Relaxed structures from a DFT study of an adlayer of Me-amd on Ru(10-15)

They can include metastable forms and reference structures, such as a clean host or a free molecule. Learned potentials proposed many of the starting structures, and made any amorphous part.

A slab (C16H36N8Ru80), relaxed in rev-vdW-DF2 with the first 40 atoms held:
140
Lattice="12.5651 0 0 -1.1695 10.7792 0 0 0 27.5" pbc="T T F"
Ru 6.883 0.747 6
Ru 6.591 3.442 6
Ru 6.299 6.136 6
Ru 6.006 8.831 6
Ru 0.308 0.034 6.134
Ru 0.016 2.728 6.134
Ru -0.276 5.423 6.134
Ru -0.569 8.118 6.134
Ru 4.544 1.856 6.803
Ru 4.252 4.551 6.803
Ru 3.96 7.246 6.803
Ru 3.667 9.941 6.803
Ru 10.535 1.143 6.937
Ru 10.242 3.838 6.937
Ru 9.95 6.533 6.937
Ru 9.657 9.227 6.937
Ru 2.498 0.271 7.607
Ru 2.205 2.966 7.607
Ru 1.913 5.661 7.607
Ru 1.621 8.355 7.607
Ru 8.196 2.252 7.741
Ru 7.903 4.947 7.741
Ru 7.611 7.642 7.741
Ru 7.318 10.337 7.741
Ru 0.159 1.381 8.41
Ru -0.134 4.075 8.41
Ru -0.426 6.77 8.41
Ru -0.718 9.465 8.41
Ru 6.149 0.667 8.544
Ru 5.857 3.362 8.544
Ru 5.564 6.057 8.544
Ru 5.272 8.752 8.544
Ru 10.385 2.49 9.214
Ru 10.092 5.185 9.214
Ru 9.8 7.88 9.214
Ru 9.508 10.574 9.214
Ru 3.81 1.777 9.348
Ru 3.518 4.471 9.348
Ru 3.225 7.166 9.348
Ru 2.933 9.861 9.348
Ru 8.341 0.903 10.018
Ru 8.059 3.601 10.02
Ru 7.756 6.293 10.017
Ru 7.474 8.991 10.02
Ru 1.767 0.191 10.119
Ru 1.479 2.894 10.123
Ru 1.182 5.581 10.119
Ru 0.894 8.284 10.122
Ru 5.996 2.009 10.759
Ru 5.715 4.712 10.771
Ru 5.411 7.398 10.759
Ru 5.13 10.102 10.771
Ru 11.977 1.295 10.947
Ru 11.391 6.685 10.949
Ru 11.688 3.982 10.954
Ru 11.102 9.37 10.954
Ru 3.944 0.44 11.649
Ru 3.646 3.12 11.644
Ru 3.359 5.83 11.649
Ru 3.061 8.51 11.644
Ru 9.617 2.399 11.716
Ru 9.345 5.099 11.722
Ru 9.032 7.788 11.714
Ru 8.761 10.489 11.722
Ru 1.584 1.556 12.326
Ru 1.294 4.227 12.335
Ru 0.999 6.946 12.327
Ru 0.709 9.617 12.334
Ru 7.518 0.83 12.472
Ru 7.251 3.494 12.462
Ru 6.933 6.22 12.471
Ru 6.664 8.884 12.462
Ru 11.873 2.619 13.14
Ru 11.289 8.012 13.141
Ru 11.681 5.386 13.154
Ru 11.096 10.774 13.153
Ru 5.273 1.962 13.289
Ru 5.042 4.623 13.283
Ru 4.687 7.35 13.288
Ru 4.456 10.011 13.284
H 8.901 9.02 14.598
H 9.641 3.776 14.75
H 3.422 0.518 15.037
N 11.005 2.198 14.972
H 2.819 5.897 15.025
N 10.405 7.609 14.967
N 12.275 0.276 15.198
N 4.559 2.263 15.197
N 11.662 5.678 15.199
N 3.959 7.642 15.193
H 7.445 0.504 15.35
N 5.448 4.393 15.296
H 6.856 5.925 15.336
N 4.848 9.772 15.299
H 8.923 2.285 15.384
C 9.821 2.93 15.423
C 9.227 8.359 15.412
H 0.208 9.829 15.449
H 0.589 4.244 15.482
H 8.387 7.68 15.644
C 11.459 1.193 15.736
C 10.876 6.619 15.741
C 3.599 1.321 15.764
C 3.002 6.694 15.757
C 4.904 3.341 15.918
C 4.3 8.718 15.917
H 2.629 1.818 15.956
H 2.034 7.191 15.957
C -0.078 4.867 16.092
C 6.267 5.337 16.053
C -0.584 10.271 16.069
C 5.668 10.708 16.063
H 9.429 8.99 16.296
H 9.931 3.316 16.453
H 6.237 0.657 16.636
H 5.663 6.052 16.64
H 11.459 9.435 16.566
H 3.952 0.863 16.708
H 11.888 4.193 16.728
H 6.965 4.813 16.732
H 3.36 6.23 16.695
H 1.055 0.124 16.843
H 0.539 5.502 16.754
H 6.35 10.178 16.754
H 9.921 0.954 17.214
C 11.015 1.088 17.175
C 10.555 6.549 17.214
C 4.64 3.359 17.404
C 4.027 8.735 17.401
H 10.163 5.555 17.482
H 9.822 7.303 17.515
H 3.555 3.289 17.587
H 2.942 8.657 17.578
H 11.479 0.237 17.684
H 11.248 2.004 17.742
H 11.47 6.703 17.81
H 5.106 2.498 17.909
H 5.004 4.278 17.874
H 4.497 7.878 17.909
H 4.381 9.657 17.872

A slab (C16H36N8Ru80), relaxed in rev-vdW-DF2 with the first 40 atoms held:
140
Lattice="12.5651 0 0 -1.1695 10.7792 0 0 0 27.5" pbc="T T F"
Ru 6.883 0.747 6
Ru 6.591 3.442 6
Ru 6.299 6.136 6
Ru 6.006 8.831 6
Ru 0.308 0.034 6.134
Ru 0.016 2.728 6.134
Ru -0.276 5.423 6.134
Ru -0.569 8.118 6.134
Ru 4.544 1.856 6.803
Ru 4.252 4.551 6.803
Ru 3.96 7.246 6.803
Ru 3.667 9.941 6.803
Ru 10.535 1.143 6.937
Ru 10.242 3.838 6.937
Ru 9.95 6.533 6.937
Ru 9.657 9.227 6.937
Ru 2.498 0.271 7.607
Ru 2.205 2.966 7.607
Ru 1.913 5.661 7.607
Ru 1.621 8.355 7.607
Ru 8.196 2.252 7.741
Ru 7.903 4.947 7.741
Ru 7.611 7.642 7.741
Ru 7.318 10.337 7.741
Ru 0.159 1.381 8.41
Ru -0.134 4.075 8.41
Ru -0.426 6.77 8.41
Ru -0.718 9.465 8.41
Ru 6.149 0.667 8.544
Ru 5.857 3.362 8.544
Ru 5.564 6.057 8.544
Ru 5.272 8.752 8.544
Ru 10.385 2.49 9.214
Ru 10.092 5.185 9.214
Ru 9.8 7.88 9.214
Ru 9.508 10.574 9.214
Ru 3.81 1.777 9.348
Ru 3.518 4.471 9.348
Ru 3.225 7.166 9.348
Ru 2.933 9.861 9.348
Ru 8.341 0.894 10.019
Ru 8.044 3.599 10.011
Ru 7.756 6.305 10.016
Ru 7.476 8.992 10.025
Ru 1.769 0.194 10.114
Ru 1.481 2.889 10.119
Ru 1.179 5.58 10.113
Ru 0.885 8.271 10.113
Ru 6.009 2.015 10.765
Ru 5.717 4.712 10.775
Ru 5.428 7.395 10.771
Ru 5.132 10.107 10.781
Ru 11.979 1.306 10.945
Ru 11.393 6.68 10.946
Ru 11.675 3.991 10.954
Ru 11.101 9.384 10.954
Ru 3.941 0.446 11.642
Ru 3.348 5.796 11.645
Ru 3.043 8.509 11.593
Ru 9.61 2.402 11.706
Ru 3.649 3.128 11.653
Ru 9.32 5.106 11.706
Ru 9.066 7.796 11.725
Ru 8.776 10.496 11.722
Ru 1.604 1.561 12.315
Ru 1.26 4.225 12.341
Ru 1.021 6.906 12.315
Ru 0.744 9.618 12.299
Ru 7.512 0.835 12.48
Ru 7.239 3.502 12.467
Ru 6.953 6.201 12.469
Ru 6.701 8.906 12.577
Ru 11.865 2.674 13.121
Ru 11.569 5.314 13.125
Ru 11.115 10.729 13.149
Ru 4.653 7.335 13.207
Ru 11.402 8.069 13.155
Ru 4.367 10.007 13.222
Ru 5.276 1.959 13.296
Ru 5.023 4.631 13.303
H 10.505 0.604 14.634
H 9.013 9.152 14.637
N 10.561 2.688 14.724
N 10.314 4.995 14.744
H 9.852 7.03 14.712
N 6.936 8.931 14.736
H 8.444 5.991 14.94
N 4.646 8.665 14.914
H 8.935 1.334 14.987
H 0.666 1.92 15.134
H 2.591 8.359 15.057
N -0.84 10.626 15.148
C 10.023 1.417 15.189
C 9.974 3.788 15.206
C 9.511 6.117 15.211
H 0.133 6.341 15.188
N -0.6 8.309 15.162
H 4.008 0.295 15.316
N 4.918 2.164 15.301
N 5.321 4.441 15.351
H 5.984 6.405 15.414
C 8.225 9.077 15.397
C 5.878 8.852 15.513
H 7.915 3.462 15.682
C 3.456 8.406 15.736
C -0.579 9.486 15.799
C 0.628 1.092 15.858
C -0.076 7.155 15.897
C 4.498 0.975 16.029
C 5.138 3.286 16
H 8.44 8.21 16.045
H 8.257 9.975 16.034
C 5.736 5.607 16.124
C 8.865 3.645 16.222
H 10.214 1.254 16.267
H 9.603 6.273 16.304
H 3.527 7.44 16.264
H 1.61 1.052 16.357
H 0.87 7.389 16.414
H 5.358 0.444 16.477
H 3.266 9.199 16.478
H -0.139 1.35 16.611
H 11.774 6.765 16.645
H 6.634 5.411 16.737
H 3.775 1.208 16.831
H 8.745 4.546 16.83
H 4.935 5.967 16.794
H 9.035 2.797 16.896
C 6.004 8.953 17.009
C -0.24 9.532 17.276
H 6.43 9.929 17.293
H 6.697 8.186 17.391
H 0.848 9.641 17.436
C 5.161 3.22 17.51
H 5.044 8.832 17.519
H -0.556 8.613 17.782
H -0.731 10.38 17.767
H 5.655 2.301 17.856
H 4.134 3.212 17.913
H 5.681 4.074 17.954

A slab (C20H45N10Ru80), relaxed in rev-vdW-DF2 with the first 40 atoms held:
155
Lattice="12.5651 0 0 -1.1695 10.7792 0 0 0 27.5" pbc="T T F"
Ru 6.883 0.747 6
Ru 6.591 3.442 6
Ru 6.299 6.136 6
Ru 6.006 8.831 6
Ru 0.308 0.034 6.134
Ru 0.016 2.728 6.134
Ru -0.276 5.423 6.134
Ru -0.569 8.118 6.134
Ru 4.544 1.856 6.803
Ru 4.252 4.551 6.803
Ru 3.96 7.246 6.803
Ru 3.667 9.941 6.803
Ru 10.535 1.143 6.937
Ru 10.242 3.838 6.937
Ru 9.95 6.533 6.937
Ru 9.657 9.227 6.937
Ru 2.498 0.271 7.607
Ru 2.205 2.966 7.607
Ru 1.913 5.661 7.607
Ru 1.621 8.355 7.607
Ru 8.196 2.252 7.741
Ru 7.903 4.947 7.741
Ru 7.611 7.642 7.741
Ru 7.318 10.337 7.741
Ru 0.159 1.381 8.41
Ru -0.134 4.075 8.41
Ru -0.426 6.77 8.41
Ru -0.718 9.465 8.41
Ru 6.149 0.667 8.544
Ru 5.857 3.362 8.544
Ru 5.564 6.057 8.544
Ru 5.272 8.752 8.544
Ru 10.385 2.49 9.214
Ru 10.092 5.185 9.214
Ru 9.8 7.88 9.214
Ru 9.508 10.574 9.214
Ru 3.81 1.777 9.348
Ru 3.518 4.471 9.348
Ru 3.225 7.166 9.348
Ru 2.933 9.861 9.348
Ru 8.343 0.906 10.019
Ru 8.049 3.605 10.024
Ru 7.755 6.291 10.02
Ru 7.462 8.994 10.02
Ru 1.765 0.187 10.112
Ru 1.484 2.892 10.118
Ru 1.181 5.577 10.113
Ru 0.899 8.283 10.111
Ru 6 2.021 10.78
Ru 5.706 4.712 10.786
Ru 5.416 7.406 10.779
Ru 5.13 10.1 10.78
Ru 11.969 1.295 10.943
Ru 11.688 3.973 10.945
Ru 11.38 6.685 10.926
Ru 11.101 9.37 10.935
Ru 3.929 0.431 11.636
Ru 3.657 3.112 11.639
Ru 3.063 8.509 11.643
Ru 9.648 2.407 11.703
Ru 9.356 5.102 11.709
Ru 3.338 5.815 11.651
Ru 9.02 7.792 11.73
Ru 8.775 10.492 11.703
Ru 1.578 1.548 12.31
Ru 1.308 4.218 12.312
Ru 0.994 6.955 12.295
Ru 0.718 9.601 12.305
Ru 7.551 0.851 12.513
Ru 7.237 3.516 12.529
Ru 6.909 6.242 12.481
Ru 6.631 8.874 12.479
Ru 11.675 5.373 13.116
Ru 11.26 7.979 13.123
Ru 11.079 10.735 13.13
Ru 11.899 2.595 13.159
Ru 5.189 1.901 13.297
Ru 4.94 4.679 13.322
Ru 4.66 7.321 13.282
Ru 4.405 10.035 13.29
N 8.211 1.143 14.473
N 7.844 3.433 14.533
H 8.956 5.203 14.634
H 8.768 10.756 14.644
H 1.651 7.52 14.675
H 7.251 9.844 14.713
H 2.255 1.694 14.795
H 8.862 8.234 14.926
C 8.903 0.003 15.043
H 1.747 5.293 15.02
H 7.242 5.403 15.037
H 0.337 9.338 15.012
N 0.164 0.142 15.145
N 4.319 1.458 15.109
H 3.129 3.19 15.142
N -0.307 5.693 15.084
N 3.653 7.027 15.062
N 10.779 7.445 15.078
N 11.699 2.213 15.198
C 8.081 2.276 15.171
C 8.106 4.724 15.159
H 2.658 8.881 15.158
C 3.066 2.13 15.418
H 10.39 3.82 15.387
N 4.751 5.017 15.396
C 2.474 7.819 15.361
N 4.443 10.334 15.369
H 0.766 3.939 15.564
C 0.866 5.032 15.634
C 9.613 8.058 15.71
H 5.714 8.711 15.724
C 12.287 1.19 15.841
H 5.822 3.301 15.845
C 11.565 6.601 15.771
C -0.062 10.007 15.784
C 4.805 0.487 15.898
C 4.044 6.047 15.885
C 10.965 3.154 16.033
H 7.78 10.771 16.144
H 8.359 4.667 16.23
H 9.845 9.033 16.177
H 0.781 10.548 16.244
C 5.131 9.44 16.298
C 5.324 4.108 16.38
H 2.103 7.699 16.393
H 2.759 2.044 16.475
H 9.155 7.395 16.466
H -0.539 9.376 16.553
C 7.983 2.186 16.686
H 10.287 2.635 16.719
H 11.629 3.777 16.654
H 1.069 5.314 16.68
H 7.003 1.736 16.916
H 4.424 8.877 16.93
H 4.557 3.66 17.036
H 6.062 4.615 17.027
H 5.816 9.99 16.968
H 8.743 1.545 17.143
H 8.023 3.16 17.181
C 12.421 1.245 17.347
C 11.675 6.696 17.276
C 4.486 0.433 17.377
C 3.772 6.101 17.373
H 0.094 7.105 17.562
H 2.702 10.329 17.622
H 0.502 0.452 17.733
H 3.959 1.328 17.722
H 0.258 2.216 17.676
H 3.192 5.23 17.718
H 3.24 7.01 17.668
H 10.912 7.364 17.69
H 11.432 1.133 17.824
H 11.576 5.711 17.759
H 4.728 6.083 17.919
H 5.413 0.343 17.962

A slab (C20H45N10Ru80), relaxed in rev-vdW-DF2 with the first 40 atoms held:
155
Lattice="12.5651 0 0 -1.1695 10.7792 0 0 0 27.5" pbc="T T F"
Ru 6.883 0.747 6
Ru 6.591 3.442 6
Ru 6.299 6.136 6
Ru 6.006 8.831 6
Ru 0.308 0.034 6.134
Ru 0.016 2.728 6.134
Ru -0.276 5.423 6.134
Ru -0.569 8.118 6.134
Ru 4.544 1.856 6.803
Ru 4.252 4.551 6.803
Ru 3.96 7.246 6.803
Ru 3.667 9.941 6.803
Ru 10.535 1.143 6.937
Ru 10.242 3.838 6.937
Ru 9.95 6.533 6.937
Ru 9.657 9.227 6.937
Ru 2.498 0.271 7.607
Ru 2.205 2.966 7.607
Ru 1.913 5.661 7.607
Ru 1.621 8.355 7.607
Ru 8.196 2.252 7.741
Ru 7.903 4.947 7.741
Ru 7.611 7.642 7.741
Ru 7.318 10.337 7.741
Ru 0.159 1.381 8.41
Ru -0.134 4.075 8.41
Ru -0.426 6.77 8.41
Ru -0.718 9.465 8.41
Ru 6.149 0.667 8.544
Ru 5.857 3.362 8.544
Ru 5.564 6.057 8.544
Ru 5.272 8.752 8.544
Ru 10.385 2.49 9.214
Ru 10.092 5.185 9.214
Ru 9.8 7.88 9.214
Ru 9.508 10.574 9.214
Ru 3.81 1.777 9.348
Ru 3.518 4.471 9.348
Ru 3.225 7.166 9.348
Ru 2.933 9.861 9.348
Ru 8.337 0.906 9.995
Ru 8.052 3.608 10.008
Ru 7.758 6.291 10.032
Ru 7.471 8.984 10.019
Ru 1.766 0.185 10.104
Ru 1.48 2.894 10.124
Ru 1.183 5.572 10.114
Ru 0.899 8.283 10.126
Ru 6.006 2.013 10.772
Ru 5.731 4.723 10.791
Ru 5.438 7.411 10.806
Ru 5.132 10.093 10.791
Ru 11.963 1.292 10.903
Ru 11.676 3.996 10.916
Ru 11.376 6.692 10.92
Ru 11.091 9.377 10.938
Ru 3.919 0.42 11.625
Ru 3.627 3.136 11.607
Ru 3.341 5.823 11.624
Ru 3.052 8.523 11.633
Ru 9.616 2.401 11.716
Ru 9.347 5.109 11.734
Ru 9.056 7.792 11.715
Ru 8.755 10.515 11.707
Ru 1.578 1.558 12.275
Ru 1.004 6.956 12.285
Ru 7.548 0.837 12.435
Ru 1.25 4.215 12.372
Ru 0.699 9.613 12.35
Ru 7.284 3.486 12.546
Ru 6.962 6.228 12.578
Ru 6.686 8.966 12.551
Ru 11.79 2.636 13.083
Ru 11.607 5.332 13.088
Ru 11.309 8.042 13.126
Ru 11.041 10.732 13.093
Ru 5.221 1.929 13.208
Ru 4.929 4.583 13.22
Ru 4.633 7.295 13.247
Ru 4.382 10.05 13.25
H 1.825 1.671 14.313
H 9.306 5.845 14.369
H 1.43 6.822 14.405
H 9.019 8.463 14.376
H 9.645 3.312 14.595
N 0.655 4.851 14.575
N 7.206 9.472 14.579
H 9.202 10.201 14.568
N 0.042 10.432 14.601
N 7.558 3.22 14.659
N 7.291 6.302 14.698
H 3.121 0.581 14.857
H 8.98 1.708 14.931
N 5.271 3.32 14.939
H 2.606 5.612 14.938
C 8.6 9.32 14.924
C 2.047 0.793 14.97
C 1.55 5.911 15.033
C 8.852 2.787 15.146
N 12.179 2.854 15.109
N -0.79 8.344 15.146
H 3.214 3.446 15.178
C 8.616 6.007 15.214
N 5.145 7.009 15.21
N 5.086 10.147 15.192
C 6.531 3.191 15.48
C 0.335 3.895 15.5
C -0.135 9.442 15.515
C 6.366 9.937 15.51
H 11.052 1.171 15.584
C 6.359 6.597 15.6
H 11.175 6.421 15.694
H 3.282 7.773 15.729
C 4.107 3.391 15.82
H 8.646 5.103 15.844
H 8.998 6.847 15.808
H 3.127 10.088 15.873
H 1.843 1.183 15.983
H 8.793 9.178 16
C 11.688 1.901 16.098
H 1.345 6.239 16.064
H 8.992 2.955 16.227
C 4.148 7.309 16.22
C 11.464 7.363 16.177
C 4.094 10.507 16.184
H 5.135 0.821 16.258
H 3.997 2.503 16.47
H 4.13 4.292 16.46
H -0.066 1.335 16.588
H 8.865 0.225 16.834
H 3.794 6.407 16.757
H -0.249 7.156 16.845
H 10.625 7.702 16.814
H 11.093 2.395 16.887
C 0.774 4.034 16.939
C 0.402 9.545 16.925
C 6.888 10.258 16.898
C 6.706 2.987 16.967
H 1.809 4.388 17.012
H 4.519 8.017 16.98
C 6.607 6.477 17.091
H 1.103 8.718 17.131
H 0.935 10.48 17.115
H 7.072 1.974 17.183
H 4.3 10.106 17.192
H 7.6 6.089 17.328
H 7.449 3.688 17.371
H 7.313 9.374 17.396
H 0.701 3.081 17.475
H 5.771 3.134 17.516
H 0.142 4.765 17.474
H 6.109 10.664 17.549
H 5.859 5.811 17.55
H 6.497 7.453 17.587
H -0.416 9.46 17.659

A slab (C20H45N10Ru80), relaxed in rev-vdW-DF2 with the first 40 atoms held:
155
Lattice="12.5651 0 0 -1.1695 10.7792 0 0 0 27.5" pbc="T T F"
Ru 6.883 0.747 6
Ru 6.591 3.442 6
Ru 6.299 6.136 6
Ru 6.006 8.831 6
Ru 0.308 0.034 6.134
Ru 0.016 2.728 6.134
Ru -0.276 5.423 6.134
Ru -0.569 8.118 6.134
Ru 4.544 1.856 6.803
Ru 4.252 4.551 6.803
Ru 3.96 7.246 6.803
Ru 3.667 9.941 6.803
Ru 10.535 1.143 6.937
Ru 10.242 3.838 6.937
Ru 9.95 6.533 6.937
Ru 9.657 9.227 6.937
Ru 2.498 0.271 7.607
Ru 2.205 2.966 7.607
Ru 1.913 5.661 7.607
Ru 1.621 8.355 7.607
Ru 8.196 2.252 7.741
Ru 7.903 4.947 7.741
Ru 7.611 7.642 7.741
Ru 7.318 10.337 7.741
Ru 0.159 1.381 8.41
Ru -0.134 4.075 8.41
Ru -0.426 6.77 8.41
Ru -0.718 9.465 8.41
Ru 6.149 0.667 8.544
Ru 5.857 3.362 8.544
Ru 5.564 6.057 8.544
Ru 5.272 8.752 8.544
Ru 10.385 2.49 9.214
Ru 10.092 5.185 9.214
Ru 9.8 7.88 9.214
Ru 9.508 10.574 9.214
Ru 3.81 1.777 9.348
Ru 3.518 4.471 9.348
Ru 3.225 7.166 9.348
Ru 2.933 9.861 9.348
Ru 8.343 0.9 10.039
Ru 8.046 3.598 10.021
Ru 7.764 6.286 10.009
Ru 7.462 8.997 10.017
Ru 1.766 0.193 10.111
Ru 1.483 2.883 10.121
Ru 1.18 5.582 10.113
Ru 0.898 8.27 10.114
Ru 6.005 2.012 10.805
Ru 5.697 4.708 10.764
Ru 5.425 7.413 10.774
Ru 5.127 10.102 10.777
Ru 11.97 1.323 10.942
Ru 11.68 3.996 10.942
Ru 11.388 6.696 10.936
Ru 11.092 9.381 10.923
Ru 3.931 0.419 11.646
Ru 3.649 3.125 11.641
Ru 3.34 5.815 11.636
Ru 3.07 8.517 11.639
Ru 9.653 2.412 11.704
Ru 9.348 5.104 11.713
Ru 9.029 7.791 11.724
Ru 8.761 10.494 11.732
Ru 1.593 1.548 12.306
Ru 1.285 4.219 12.315
Ru 1.001 6.944 12.311
Ru 0.715 9.583 12.295
Ru 6.953 6.227 12.447
Ru 7.225 3.523 12.511
Ru 6.64 8.894 12.474
Ru 7.535 0.852 12.57
Ru 11.653 5.354 13.141
Ru 11.254 8.085 13.112
Ru 11.082 10.719 13.107
Ru 11.884 2.699 13.155
Ru 5.194 1.871 13.332
Ru 4.922 4.639 13.267
Ru 4.748 7.295 13.289
Ru 4.36 9.991 13.288
N 7.83 3.545 14.493
H 7.753 5.645 14.479
N 8.127 1.242 14.596
H 7.553 10.032 14.732
H 1.907 4.429 14.751
H 2.588 8.115 14.762
H 2.483 0.439 14.863
N 3.921 4.932 15.044
H 8.949 7.473 14.98
N -0.641 10.485 15.004
H 2.977 3.063 15.082
H 0.401 7.141 15.091
N 10.713 8.554 15.077
N 3.465 9.975 15.125
C 8.123 2.437 15.189
N 11.645 2.971 15.207
C 8.051 4.821 15.155
N -0.467 5.247 15.176
N 5.077 6.889 15.32
C 8.345 0.047 15.396
H 10.865 1.049 15.403
N 5.053 1.466 15.408
H 1.29 1.633 15.372
C 2.776 4.105 15.365
H 9.12 4.977 15.387
C 1.583 0.578 15.488
H 6.679 8.185 15.5
C 2.7 8.822 15.595
C 9.668 7.794 15.747
C 11.395 9.508 15.735
C 0.212 6.361 15.838
H 6.23 10.472 15.845
C 4.72 0.273 15.92
H 5.671 3.398 15.906
C 11.967 4.102 15.857
C 4.357 5.898 15.861
H 1.686 9.121 15.91
C 11.336 1.81 16.034
H 7.453 4.943 16.08
H 9.091 0.178 16.198
H 10.051 6.883 16.245
C 5.943 7.706 16.154
H 1.183 6.054 16.262
C 5.238 2.522 16.397
H 2.483 4.151 16.429
H 3.187 8.293 16.431
H 1.846 0.393 16.543
H 12.239 1.378 16.481
H 9.121 8.404 16.488
H -0.394 6.805 16.646
C 8.401 2.636 16.666
H 5.395 8.51 16.682
H 9.279 3.28 16.798
H 10.668 2.049 16.867
H 4.279 2.824 16.851
H 6.492 7.106 16.903
H 7.571 3.176 17.135
H 8.547 1.702 17.214
H 5.893 2.201 17.22
C -1.004 9.458 17.237
C 4.046 5.866 17.341
C 4.472 0.139 17.408
C -0.376 4.048 17.354
H 2.998 6.157 17.522
H 0.037 9.206 17.499
H 0.307 3.226 17.621
H 0.036 4.981 17.748
H 10.917 8.692 17.682
H 2.883 9.943 17.668
H 11.33 10.425 17.71
H 3.795 0.921 17.783
H 4.184 4.859 17.76
H 11.241 3.856 17.884
H 4.678 6.564 17.899
H 5.422 0.252 17.959

A slab (C20H45N10Ru80), relaxed in rev-vdW-DF2 with the first 40 atoms held:
155
Lattice="12.5651 0 0 -1.1695 10.7792 0 0 0 27.5" pbc="T T F"
Ru 6.883 0.747 6
Ru 6.591 3.442 6
Ru 6.299 6.136 6
Ru 6.006 8.831 6
Ru 0.308 0.034 6.134
Ru 0.016 2.728 6.134
Ru -0.276 5.423 6.134
Ru -0.569 8.118 6.134
Ru 4.544 1.856 6.803
Ru 4.252 4.551 6.803
Ru 3.96 7.246 6.803
Ru 3.667 9.941 6.803
Ru 10.535 1.143 6.937
Ru 10.242 3.838 6.937
Ru 9.95 6.533 6.937
Ru 9.657 9.227 6.937
Ru 2.498 0.271 7.607
Ru 2.205 2.966 7.607
Ru 1.913 5.661 7.607
Ru 1.621 8.355 7.607
Ru 8.196 2.252 7.741
Ru 7.903 4.947 7.741
Ru 7.611 7.642 7.741
Ru 7.318 10.337 7.741
Ru 0.159 1.381 8.41
Ru -0.134 4.075 8.41
Ru -0.426 6.77 8.41
Ru -0.718 9.465 8.41
Ru 6.149 0.667 8.544
Ru 5.857 3.362 8.544
Ru 5.564 6.057 8.544
Ru 5.272 8.752 8.544
Ru 10.385 2.49 9.214
Ru 10.092 5.185 9.214
Ru 9.8 7.88 9.214
Ru 9.508 10.574 9.214
Ru 3.81 1.777 9.348
Ru 3.518 4.471 9.348
Ru 3.225 7.166 9.348
Ru 2.933 9.861 9.348
Ru 8.339 0.905 10.001
Ru 8.051 3.603 10.01
Ru 7.761 6.292 10.028
Ru 7.47 8.985 10.026
Ru 1.761 0.189 10.102
Ru 1.478 2.891 10.126
Ru 1.183 5.569 10.112
Ru 0.9 8.28 10.116
Ru 6.008 2.01 10.777
Ru 5.728 4.721 10.786
Ru 5.436 7.415 10.806
Ru 5.136 10.094 10.79
Ru 11.966 1.294 10.911
Ru 11.678 3.997 10.918
Ru 11.373 6.699 10.929
Ru 11.091 9.377 10.938
Ru 3.909 0.423 11.622
Ru 3.626 3.133 11.605
Ru 3.341 5.825 11.623
Ru 3.057 8.514 11.627
Ru 9.614 2.401 11.722
Ru 9.351 5.106 11.722
Ru 9.061 7.795 11.715
Ru 8.761 10.511 11.718
Ru 1.585 1.553 12.286
Ru 1.008 6.959 12.283
Ru 0.725 9.594 12.301
Ru 7.546 0.833 12.447
Ru 1.257 4.211 12.37
Ru 7.273 3.481 12.55
Ru 6.962 6.231 12.548
Ru 6.672 8.967 12.569
Ru 11.786 2.645 13.091
Ru 11.623 5.338 13.089
Ru 11.331 8.062 13.141
Ru 11.07 10.727 13.103
Ru 5.209 1.926 13.211
Ru 4.921 4.587 13.216
Ru 4.353 10.047 13.24
Ru 4.652 7.286 13.257
H 9.108 8.986 14.264
H 1.689 1.7 14.45
H 9.115 5.162 14.377
H 1.439 6.858 14.39
H 9.59 3.052 14.508
N 0.652 4.891 14.579
N 7.365 6.285 14.627
H 9.363 6.874 14.64
N 7.121 9.514 14.623
N 7.519 3.244 14.679
N -0.258 10.555 14.822
N 5.224 3.324 14.933
H 2.909 0.514 14.963
H 2.596 5.651 14.973
C 1.541 5.957 15.036
C 8.742 6.021 14.961
C 1.869 0.834 15.124
N 12.137 2.919 15.123
C 8.485 9.34 15.094
C 8.794 2.83 15.231
H 3.166 3.462 15.158
N 5.235 6.957 15.206
N -0.898 8.364 15.202
N 4.965 10.116 15.201
H 8.802 1.738 15.405
H 8.935 10.286 15.448
C 6.476 3.169 15.48
C 0.305 3.953 15.511
C 6.236 9.905 15.547
H 10.972 1.274 15.613
C 6.458 6.529 15.565
C -0.337 9.494 15.644
H 11.226 6.373 15.667
C 4.052 3.371 15.804
H 3.387 7.718 15.783
H 2.982 9.995 15.803
H 8.556 8.601 15.913
H 8.93 5.828 16.029
H 1.77 1.253 16.143
C 11.605 2.005 16.126
H 1.311 6.31 16.055
H 9.031 3.343 16.181
C 4.257 7.232 16.243
C 11.387 7.327 16.187
C 3.93 10.415 16.17
H 4.949 0.722 16.289
H 3.926 2.458 16.414
H 4.082 4.242 16.484
H 12.39 1.437 16.652
H 3.899 6.318 16.757
H 10.475 7.556 16.772
H 10.999 2.533 16.884
C 6.641 2.857 16.946
H -0.353 7.182 16.904
H 8.675 0.117 16.984
C 0.734 4.099 16.952
H 1.769 4.454 17.027
C 6.709 6.317 17.044
H 4.647 7.912 17.019
C 6.711 10.132 16.968
H 7.027 1.837 17.075
C 0.203 9.554 17.058
H 1.006 8.813 17.208
H 4.108 9.973 17.166
H 7.665 5.833 17.254
H 0.609 10.537 17.309
H 7.376 3.53 17.409
H 7.158 9.224 17.396
H 5.702 2.943 17.502
H 0.66 3.148 17.49
H 0.099 4.832 17.48
H 5.912 5.689 17.471
H 6.685 7.267 17.599
H 5.909 10.466 17.633
H -0.593 9.319 17.783
